Relaxed surfaces of GdVO4 (I41/amd)

Miller indices refer to the conventional cell with roughly a = 7.2 Å, c = 6.3 Å. A slab's termination, or an adsorbate's site, needn't be the most stable one. Unless it was free, the lattice is the bulk crystal's, which may come from another functional.

A (100) slab (6 Gd, 24 O and 6 V atoms), relaxed in r2SCAN:
36
Lattice="6.34 0 0 0 7.2147 0 0 0 25.2255" pbc="T T F"
O 2.815 1.804 7.755
O 3.525 5.411 7.755
O 5.093 0.493 8.9
O 5.093 3.115 8.9
O 1.247 4.1 8.9
O 1.247 6.722 8.9
V 3.959 1.804 8.955
V 2.381 5.411 8.955
Gd 0.839 1.804 9.074
Gd 5.501 5.411 9.074
O 2.903 1.804 10.335
O 3.437 5.411 10.335
O 0.312 1.804 11.298
O 6.028 5.411 11.298
O 4.477 0.486 12.613
Gd 2.404 1.804 12.613
V 5.557 1.804 12.613
O 4.477 3.121 12.613
O 1.863 4.094 12.613
V 0.783 5.411 12.613
Gd 3.936 5.411 12.613
O 1.863 6.728 12.613
O 0.312 1.804 13.927
O 6.028 5.411 13.927
O 2.903 1.804 14.891
O 3.437 5.411 14.891
Gd 0.839 1.804 16.152
Gd 5.501 5.411 16.152
O 5.093 0.493 16.326
V 3.959 1.804 16.27
O 5.093 3.115 16.326
O 1.247 4.1 16.325
V 2.381 5.411 16.27
O 1.247 6.722 16.325
O 2.815 1.804 17.47
O 3.525 5.411 17.47

A (101) slab (6 Gd, 24 O and 6 V atoms), relaxed in r2SCAN:
36
Lattice="6.0062 0 0 -1.6731 5.7685 0 0 0 28.4767" pbc="T T F"
Gd 1.526 1.109 8.035
O 3.166 2.652 7.961
O -1.171 4.874 7.961
O 1.662 5.519 8.498
V 4.464 3.414 8.745
O -0.146 2.365 8.757
V 1.512 5.632 10.149
O 1.785 0.915 10.219
O 4.251 3.574 10.454
O 4.57 0.485 10.927
O 1.301 4.128 10.927
Gd 0.112 2.171 11.273
Gd 3.193 4.369 12.447
O 0.469 0.259 12.849
O 2.048 2.362 12.849
O 5.038 2.983 13.13
V 1.843 0.871 13.643
O 1.533 5.616 13.572
V 4.849 3.125 14.835
O 3.486 4.149 14.906
O 1.655 1.013 15.348
O 4.644 1.634 15.629
O 0.218 3.737 15.629
Gd 1.827 5.395 16.031
Gd 0.574 1.825 17.205
O 2.122 3.512 17.55
O 3.718 5.636 17.55
O 2.441 0.422 18.024
O 4.907 3.081 18.259
V 3.507 4.133 18.329
V 2.228 0.582 19.733
O 0.832 1.631 19.721
O 3.357 4.246 19.98
Gd 5.166 2.887 20.443
O 3.527 1.345 20.516
O 0.185 4.891 20.516

A (310) slab (10 Gd, 40 O and 10 V atoms), relaxed in r2SCAN:
60
Lattice="6.34 0 0 -3.17 11.4074 0 0 0 28.1425" pbc="T T F"
O 3.649 0.306 7.738
O 1.187 1.637 8.423
V 2.412 0.562 8.862
O -0.305 8.107 8.901
Gd 5.579 0.47 9.049
O -1.824 10.629 9.254
O 1.976 9.731 9.567
O 0.361 4.7 10.047
V 0.818 8.511 10.042
O 3.464 1.035 10.185
Gd -2.292 8.558 10.15
O 1.943 7.254 10.411
O 4.429 6.324 10.687
O -0.298 1.256 11.127
V -0.784 5.105 11.176
Gd 2.339 5.155 11.291
O -0.236 8.945 11.345
O 4.41 3.853 11.542
O 1.862 2.959 11.973
Gd 3.954 1.721 12.329
O 3.502 9.274 12.251
V 0.793 1.697 12.377
O 0.263 5.566 12.477
O 1.891 0.458 12.801
O 1.323 10.934 13.078
O 2.854 5.867 13.392
Gd -0.755 9.7 13.502
V 2.397 9.687 13.497
O -0.297 2.119 13.613
O 1.313 8.441 13.915
O -1.314 7.529 14.229
O 3.467 2.445 14.53
Gd 0.754 6.27 14.642
V 3.942 6.284 14.647
O 3.486 10.104 14.752
O -1.323 5.036 15.066
O 1.279 4.105 15.343
O -0.263 10.404 15.667
Gd -0.784 2.842 15.814
V 2.377 2.866 15.766
O 2.838 6.697 15.893
O 1.308 1.604 16.17
O 5.099 0.711 16.602
O 0.236 7.026 16.799
Gd -2.339 10.815 16.853
O 3.468 3.307 17.017
V 0.784 10.866 16.968
O 1.911 9.647 17.457
O -1.943 8.717 17.733
O -0.294 3.528 17.958
Gd 2.292 7.412 17.993
V -0.818 7.459 18.102
O -0.361 11.271 18.097
O 4.364 6.239 18.576
O 1.823 5.342 18.889
Gd 3.931 4.093 19.094
O 0.305 7.863 19.243
V 0.758 4.001 19.282
O 1.983 2.926 19.72
O -0.479 4.257 20.405

A (110) slab (4 Gd, 16 O and 4 V atoms), relaxed in r2SCAN:
24
Lattice="6.0062 0 0 -2.66 5.3851 0 0 0 24.8926" pbc="T T F"
O 4.05 0.706 7.659
O 0.626 1.987 7.659
V -0.665 1.346 8.54
Gd 1.008 4.039 8.735
O -0.969 2.792 9.489
O 2.986 5.285 9.489
O 2.099 2.775 10.266
O -0.083 5.303 10.266
Gd -1.995 4.039 11.135
V 2.338 1.346 11.187
O 0.986 0.909 12.117
O 3.69 1.783 12.117
O -0.344 3.602 12.776
O 2.36 4.476 12.776
V 1.008 4.039 13.705
Gd -0.665 1.346 13.757
O 3.429 0.082 14.626
O 1.247 2.61 14.626
O 0.361 0.1 15.404
O 4.316 2.593 15.404
Gd 2.338 1.346 16.158
V -1.995 4.039 16.353
O 2.72 3.398 17.233
O -0.704 4.679 17.233
